Relaxed structures from a DFT study of gaseous CoOCl2; name: dichlorooxocobalt

They can include metastable forms and fragments. An ion may have rearranged or come apart. Learned potentials proposed many of the starting structures.

The neutral form of CoOCl2 (2 Cl, 1 Co and 1 O atoms, quartet), relaxed in ωB97X-D3(BJ):
4
pbc="F F F"
Co 0.022 -0.03 0.067
O -0.434 0.586 -1.294
Cl -1.593 0.058 1.369
Cl 2.005 -0.614 -0.142

The cation of CoOCl2 (2 Cl, 1 Co and 1 O atoms, charge +1, quintet), relaxed in ωB97X-D3(BJ):
4
pbc="F F F"
Co -0.575 0.226 -0.617
O -0.481 0.423 -2.227
Cl 1.464 -0.517 1.121
Cl -0.407 -0.132 1.723

The anion of CoOCl2 (2 Cl, 1 Co and 1 O atoms, charge -1, quintet), relaxed in ωB97X-D3(BJ):
4
pbc="F F F"
Co -0.049 0.072 -0.153
O -0.503 0.747 -1.582
Cl -1.448 -0.064 1.58
Cl 2 -0.755 0.155
